Relaxed surfaces of TiReB (P-62m)

Miller indices refer to the conventional cell with roughly a = 6.2 Å, c = 3.2 Å. A slab's termination, or an adsorbate's site, needn't be the most stable one. Unless it was free, the lattice is the bulk crystal's, which may come from another functional.

A (10-10) slab (9 B, 9 Re and 9 Ti atoms), relaxed in r2SCAN:
27
Lattice="3.1089 0 0 0 6.3289 0 0 0 30.01" pbc="T T F"
Ti 1.554 1.871 7.426
Re 0 4.096 8.042
B 0 6.181 8.036
Re 0 1.549 9.412
B 1.554 3.23 9.42
Ti 1.554 5.672 9.728
Re 0 3.931 10.9
B 0 0.026 11.407
Ti 1.554 1.882 11.71
Ti 1.554 5.062 12.833
B 0 3.173 13.174
Re 0 0.834 13.584
B 1.554 0.024 15.005
Ti 1.554 2.535 15.005
Re 0 4.71 15.005
Re 0 0.834 16.426
B 0 3.173 16.836
Ti 1.554 5.062 17.177
Ti 1.554 1.882 18.3
B 0 0.026 18.603
Re 0 3.931 19.11
Ti 1.554 5.672 20.282
Re 0 1.549 20.598
B 1.554 3.23 20.59
Re 0 4.096 21.968
B 0 6.181 21.974
Ti 1.554 1.871 22.584

A (11-21) slab (15 B, 15 Re and 15 Ti atoms), relaxed in r2SCAN with the first 15 atoms held:
45
Lattice="7.0512 0 0 -1.4695 6.8964 0 0 0 24.6796" pbc="T T F"
Ti 3.183 0.477 10.447
Ti -0.197 3.212 10.447
B 5.582 1.088 10.677
B -0.099 5.686 10.677
Re 2.005 2.477 11.827
B 3.427 4.234 11.785
Ti 0.342 0.423 12.244
Re 5.586 4.641 12.319
Re 3.375 6.43 12.319
Ti 4.553 2.17 12.665
Ti 1.174 4.906 12.665
B 2.741 0.483 12.894
B -0.099 2.782 12.894
Re 3.375 4.17 14.045
B 4.797 5.927 14.003
B 0.69 0.853 7.404
Re 4.878 6.027 7.54
Re 2.815 1.187 7.925
Re 0.575 3 7.925
Ti 3.123 3.859 7.896
Ti 5.509 1.492 8.349
B 5.601 4.056 8.281
Ti 0.311 5.699 8.349
B 2.799 6.323 8.281
Re 0.639 0.789 9.643
B 2.045 2.527 9.567
Ti 4.567 5.643 9.991
Re 4.21 2.947 10.061
Re 2.005 4.732 10.061
Ti 1.721 2.126 14.385
Re 6.222 1.206 14.559
Re -0.117 6.337 14.559
Ti 6.029 3.84 14.784
Ti 2.499 6.697 14.784
B 4.072 2.193 15.096
B 1.296 4.44 15.096
B 0.497 0.614 16.342
Re 4.705 5.814 16.36
Ti 3.097 3.826 16.556
Re 2.683 1.14 16.709
Re 0.556 2.862 16.709
Ti 5.342 1.576 16.97
Ti 0.428 5.554 16.97
B 5.728 4.026 17.103
B 2.744 6.441 17.103

A (11-20) slab (12 B, 12 Re and 12 Ti atoms), relaxed in r2SCAN with the first 13 atoms held:
36
Lattice="3.1089 0 0 0 10.9619 0 0 0 26.6559" pbc="T T F"
B 0 1.827 11.335
B 1.554 5.481 11.335
B 0 9.135 11.335
Ti 1.554 0 11.989
Ti 1.554 3.307 12.59
Ti 1.554 7.655 12.59
Re 0 5.481 12.977
Re 0 1.422 13.679
Re 0 9.54 13.679
B 1.554 0 14.5
B 0 3.654 14.5
B 0 7.308 14.5
Ti 1.554 5.481 15.154
Re 0 1.581 7.425
Re 0 9.381 7.425
B 1.554 0 8.007
B 0 3.338 8.395
B 0 7.624 8.395
Ti 1.554 5.481 8.782
Ti 1.554 2.066 9.56
Ti 1.554 8.896 9.56
Re 0 0 9.709
Re 0 4.1 10.424
Re 0 6.862 10.424
Ti 1.554 2.227 15.697
Ti 1.554 8.734 15.697
Re 0 0 16.18
Re 0 4.075 16.91
Re 0 6.887 16.91
B 0 1.818 17.569
B 0 9.144 17.569
B 1.554 5.481 17.746
Ti 1.554 0 18.163
Ti 1.554 3.288 18.785
Ti 1.554 7.674 18.785
Re 0 5.481 19.354

A (20-21) slab (30 B, 30 Re and 30 Ti atoms), relaxed in r2SCAN:
90
Lattice="6.3289 0 0 0 16.5773 0 0 0 24.9789" pbc="T T F"
Re 1.526 0.029 7.629
Ti 4.214 5.652 8.085
Ti 1.202 13.897 8.134
B 6.156 1.324 8.275
B 3.291 3.322 8.294
B 0.132 11.603 8.285
Re 5.389 3.324 8.379
Re 2.334 7.413 8.439
B 3.153 9.46 8.446
Re 2.253 11.485 8.391
Re 5.607 15.725 8.436
Ti 3.815 1.046 8.564
Ti 0.61 9.345 8.561
B 3.075 15.373 8.641
B 0.255 6.91 8.849
Ti 4.536 13.265 8.831
Ti 1.427 4.881 8.852
Re 1.587 2.273 9.218
Re 4.764 10.696 9.306
B 3.175 5.87 10.107
Ti 4.388 8.016 10.06
B 6.318 14.177 10.104
Ti 1.329 16.279 10.09
Re 5.528 5.652 10.268
B 6.309 3.535 10.38
B 3.137 11.801 10.429
Re 2.349 13.881 10.363
Re 5.554 1.403 10.477
Ti 3.795 3.453 10.54
Re 2.342 9.706 10.504
Ti 0.629 11.761 10.55
B 3.141 1.111 10.815
B 6.296 9.412 10.809
Ti 4.451 15.592 10.834
Ti 1.371 7.276 10.885
Re 1.628 4.663 11.441
Re 4.795 12.975 11.431
Ti 1.27 2.039 12.072
B 3.182 8.213 12.119
Ti 4.435 10.355 12.068
B 6.31 16.51 12.14
Re 5.526 7.923 12.436
Re 5.533 3.75 12.467
Ti 3.794 5.833 12.483
B 6.311 5.844 12.454
Re 2.361 12.027 12.543
Ti 0.629 14.116 12.496
B 3.147 14.105 12.525
Re 2.368 16.199 12.512
B 3.146 3.439 12.839
Ti 4.434 1.333 12.906
Ti 1.271 9.594 12.911
B 0.018 11.736 12.86
Re 1.631 6.974 13.548
Re 4.793 15.286 13.538
Ti 1.286 4.357 14.145
Ti 4.536 12.674 14.094
B 6.306 2.261 14.164
B 3.131 10.538 14.17
Ti 3.793 8.188 14.429
Ti 0.631 16.496 14.439
Re 2.389 1.969 14.502
Re 5.506 10.243 14.475
Re 5.513 6.069 14.615
B 6.302 8.148 14.55
B 3.144 16.414 14.599
Re 2.364 14.298 14.711
Ti 4.493 3.671 14.889
B 3.154 5.773 14.875
Ti 1.224 11.934 14.919
B 0.01 14.079 14.872
Re 1.599 9.254 15.673
Re 4.751 1.099 15.761
Ti 1.371 6.685 16.148
B 3.419 13.039 16.129
Ti 4.591 15.069 16.127
B 6.24 4.577 16.338
Ti 0.651 2.326 16.414
Ti 3.774 10.605 16.418
Re 2.442 4.225 16.543
B 6.317 10.49 16.533
Re 5.499 12.536 16.54
Re 2.225 0.049 16.599
Re 5.418 8.464 16.588
B 0.126 0.05 16.685
B 2.991 2.048 16.704
B 3.297 8.346 16.693
Ti 4.366 6.052 16.845
Ti 1.05 14.298 16.894
Re 4.69 3.344 17.35

A (21-30) slab (15 B, 15 Re and 15 Ti atoms), relaxed in r2SCAN with the first 18 atoms held:
45
Lattice="3.1089 0 0 0 16.7446 0 0 0 24.9268" pbc="T T F"
B 1.554 5.98 10.671
B 0 2.392 11.362
Ti 1.554 8.352 11.493
Re 0 13.201 11.668
B 0 15.549 12.053
Re 0 10.409 12.206
Ti 1.554 0.722 12.35
Ti 1.554 4.083 12.315
Re 0 6.29 12.284
B 1.554 11.96 12.743
B 0 8.372 13.434
Ti 1.554 14.332 13.565
Re 0 2.437 13.74
B 0 4.784 14.124
Re 0 16.389 14.277
Ti 1.554 6.702 14.421
Ti 1.554 10.063 14.387
Re 0 12.271 14.355
Re 0 1.395 7.563
Ti 1.554 13.056 7.641
Re 0 15.129 8.039
Re 0 11.07 8.075
B 0 3.294 8.219
Ti 1.554 5.341 8.279
B 1.554 0.004 8.415
Ti 1.554 9.039 8.368
B 0 13.22 9.37
Re 0 7.201 9.506
Ti 1.554 2.24 9.586
B 0 9.621 10.034
Re 0 0.246 10.129
Re 0 4.435 10.092
Ti 1.554 11.484 10.251
Ti 1.554 14.858 10.303
B 1.554 1.226 14.873
B 0 14.34 15.429
Ti 1.554 3.668 15.468
B 0 10.697 15.949
Re 0 8.552 16.01
Ti 1.554 12.75 16.305
Ti 1.554 15.964 16.271
Re 0 1.642 16.456
Re 0 5.656 16.457
B 1.554 7.179 16.66
B 0 3.621 17.126

A (30-31) slab (21 B, 21 Re and 21 Ti atoms), relaxed in r2SCAN with the first 24 atoms held:
63
Lattice="6.3289 0 0 3.1644 10.8179 0 0 0 25.7259" pbc="T T F"
Re 2.344 3.304 10.85
Ti 4.42 5.025 10.989
Ti 0.654 1.244 11.288
B 3.164 1.244 11.288
Ti 7.584 8.28 11.587
Re 5.508 10.001 11.726
Re 4.806 2.584 12.075
B 6.329 6.19 12.075
B 3.164 9.796 12.075
Re 2.344 5.984 12.425
Ti 4.42 7.706 12.564
B 3.164 3.924 12.863
Ti 6.983 3.924 12.863
Ti 4.42 0.142 13.162
Re 2.344 1.863 13.301
B 6.329 1.658 13.651
Re 4.806 5.264 13.651
B 6.329 8.87 13.651
Re 8.672 8.665 14
Ti 4.42 10.386 14.139
B 3.164 6.604 14.438
Ti 6.983 6.604 14.438
Ti 4.42 2.822 14.737
Re 2.344 4.544 14.876
B 3.261 8.672 7.684
Re 5.314 9.033 7.868
Ti 7.961 10.475 7.903
B 6.139 6.861 8.15
Ti 3.739 6.577 8.339
Ti 1.103 2.857 8.611
Re 5.481 4.761 8.611
Re 7.858 8.107 8.786
B 6.425 0.825 9.134
B 3.353 4.296 9.089
Re 2.314 0.511 9.163
Ti 4.567 2.321 9.459
B 6.291 9.367 9.794
Ti 3.766 9.302 9.889
Ti 7.575 5.603 10.041
Re 5.49 7.341 10.175
Re 7.94 10.734 10.438
B 6.327 3.481 10.512
B 3.121 7.084 10.536
B 3.126 0.74 15.164
B 6.294 4.353 15.235
Re 4.772 7.921 15.303
Re 5.521 0.514 15.566
Ti 1.273 2.254 15.634
Ti 6.941 9.358 15.832
B 3.146 9.296 15.967
Ti 4.519 5.464 16.314
B 6.419 7.03 16.583
Re 2.315 7.326 16.55
B 3.011 3.413 16.883
Re 4.703 10.649 16.99
Ti 7.485 4.993 17.112
Re 5.564 3.082 17.175
Ti 3.771 1.243 17.369
B 6.087 0.912 17.708
Ti 4.786 8.2 17.814
Re 8.481 9.609 17.882
B 6.448 9.966 18.026
Re 1.467 2.367 18.101
